Relaxed structures: In0.4375Al0.25Ga0.3125As0.875P0.125/In0.875Al0.125P on GaAs(110)

Each layer is strained to the substrate's lattice, and an alloy is one quasirandom cell.

Bulk In0.4375Al0.25Ga0.3125As0.875P0.125, strained in its (110) plane (4 Al, 14 As, 5 Ga, 7 In and 2 P atoms), relaxed in r2SCAN+rVV10:
32
Lattice="7.9917 0 0 0 11.302 0 0 0 8.3874" pbc="T T T"
P 2.006 4.108 0.946
In 7.921 0.061 1.023
In 4.009 5.617 1.028
In 7.98 5.597 1.035
Al 4.055 0.081 1.091
As 5.985 3.973 1.062
As 5.868 9.789 1.052
As 2.105 10.004 1.059
P 4.095 1.301 3.148
In 2.077 2.813 3.135
As 7.905 7.112 3.133
As 7.903 1.41 3.243
Ga 5.919 2.75 3.184
As 4.076 7.001 3.244
Ga 5.955 8.523 3.175
In 2.028 8.556 3.18
Ga 4.046 0.088 5.211
As 5.886 4.092 5.238
As 5.984 9.901 5.247
As 2.001 10.107 5.231
Ga 7.939 0.066 5.251
As 2.104 4.219 5.336
Ga 4.045 5.635 5.253
In 7.946 5.643 5.253
As 7.99 1.496 7.225
As 4.102 7.03 7.231
As 4.005 1.365 7.349
Al 2.044 2.825 7.348
Al 5.955 2.79 7.312
Al 5.956 8.549 7.32
In 2.046 8.575 7.304
As 7.9 7.149 7.351

A superlattice of the two layers (12 Al, 28 As, 10 Ga, 42 In and 36 P atoms), relaxed in r2SCAN:
128
Lattice="7.9917 0 0 0 11.302 0 0 0 33.6581" pbc="T T T"
Al 4.056 0.062 1.045
P 2.01 4.241 1.023
In 7.967 5.704 0.98
As 5.865 9.759 1.035
As 2.101 9.985 1.029
In 7.912 0.028 1.057
As 5.977 4.081 1.145
In 4.015 5.728 1.053
P 4.091 1.326 3.098
In 2.075 2.857 3.144
As 7.9 7.157 3.127
As 7.902 1.443 3.236
Ga 5.914 2.787 3.208
In 2.023 8.599 3.192
Ga 5.957 8.571 3.197
As 4.077 7.063 3.289
Ga 4.042 0.137 5.186
In 7.947 5.669 5.236
As 2 10.153 5.239
Ga 7.941 0.117 5.26
As 5.883 4.122 5.261
Ga 4.042 5.668 5.271
As 5.985 9.958 5.256
As 2.106 4.248 5.353
As 0 1.539 7.24
As 4.107 7.07 7.244
As 4.004 1.404 7.338
Al 5.954 2.826 7.332
As 7.902 7.183 7.335
In 2.049 8.613 7.311
Al 5.962 8.591 7.32
Al 2.046 2.863 7.367
P 2.008 4.152 9.346
In 7.92 0.094 9.416
In 7.981 5.643 9.419
In 4.01 5.662 9.429
As 5.866 9.827 9.441
Al 4.052 0.116 9.462
As 5.986 4.017 9.462
As 2.105 10.038 9.46
P 4.095 1.337 11.513
In 2.074 2.849 11.527
As 7.906 7.159 11.519
As 7.904 1.44 11.64
Ga 5.922 2.785 11.577
As 4.076 7.047 11.642
In 2.028 8.604 11.595
Ga 5.957 8.566 11.568
Ga 4.05 0.128 13.569
As 5.89 4.133 13.622
In 7.943 5.684 13.633
As 5.984 9.931 13.646
Ga 7.936 0.098 13.652
As 2.102 4.272 13.718
Ga 4.05 5.683 13.651
As 2.005 10.139 13.664
As 4.005 1.473 15.643
As 7.985 1.524 15.633
As 4.108 7.072 15.637
Al 2.022 2.869 15.72
Al 5.973 2.867 15.717
In 2.03 8.582 15.731
Al 5.98 8.58 15.729
As 7.897 7.141 15.765
P 2.005 4.075 17.749
P 5.989 4.071 17.739
P 5.982 9.806 17.739
In 7.97 0.033 17.778
In 4.004 5.598 17.78
In 4.013 0.042 17.851
In 7.985 5.595 17.854
P 2.002 9.885 17.862
P 7.981 1.317 19.946
In 2.023 2.773 19.95
In 5.974 2.788 19.931
P 0 7.014 19.947
P 3.997 6.978 19.888
In 2.016 8.494 19.947
In 5.977 8.5 19.933
P 4.015 1.238 20.099
P 1.998 4.208 22.041
P 5.996 4.182 22.026
In 4.012 5.684 22.047
P 2.097 9.898 22.045
In 7.977 5.69 22.082
P 5.893 9.798 22.147
Al 4.019 11.235 22.09
In 7.965 11.246 22.059
P 3.996 1.245 24.066
P 0.001 1.344 24.144
In 2.026 2.795 24.127
In 5.968 2.789 24.12
P 4.095 7.085 24.149
In 2.015 8.495 24.14
Al 5.976 8.478 24.145
P 7.895 7.118 24.163
In 4.011 5.664 26.238
P 5.988 9.731 26.163
In 7.962 11.27 26.243
P 5.981 4.134 26.256
P 2.009 4.16 26.256
In 7.975 5.657 26.25
P 1.999 9.832 26.263
In 4.022 11.282 26.278
P 7.98 1.316 28.371
In 2.024 2.778 28.397
In 5.971 2.792 28.396
P 3.999 6.995 28.369
P 7.99 7.018 28.386
In 2.013 8.494 28.38
In 5.979 8.506 28.397
P 4.014 1.227 28.521
P 1.999 4.18 30.509
P 5.991 4.175 30.498
In 4.002 5.668 30.5
In 7.983 5.678 30.515
P 2.097 9.918 30.456
Al 4.013 11.251 30.546
In 7.973 11.265 30.501
P 5.894 9.831 30.592
P 3.998 1.182 32.598
P 0.006 1.358 32.587
In 2.05 2.784 32.609
In 5.948 2.754 32.566
P 4.091 7.087 32.584
P 7.896 7.161 32.564
In 2.03 8.526 32.551
Al 5.957 8.488 32.566
